Relaxed surfaces of Zr3C2Pb2 (R-3m)

Miller indices refer to the conventional cell with roughly a = 3.4 Å, c = 38.6 Å. A slab's termination, or an adsorbate's site, needn't be the most stable one. Unless it was free, the lattice is the bulk crystal's, which may come from another functional.

A (0001) slab (2 C, 2 Pb and 3 Zr atoms), relaxed in r2SCAN:
7
Lattice="3.38 0 0 -1.69 2.9272 0 0 0 25.3872" pbc="T T F"
Pb 0 0 7.405
Zr 0 1.951 10.124
C 1.69 0.976 11.283
Zr 0 0 12.694
C 0 1.951 14.104
Zr 1.69 0.976 15.263
Pb 0 0 17.982
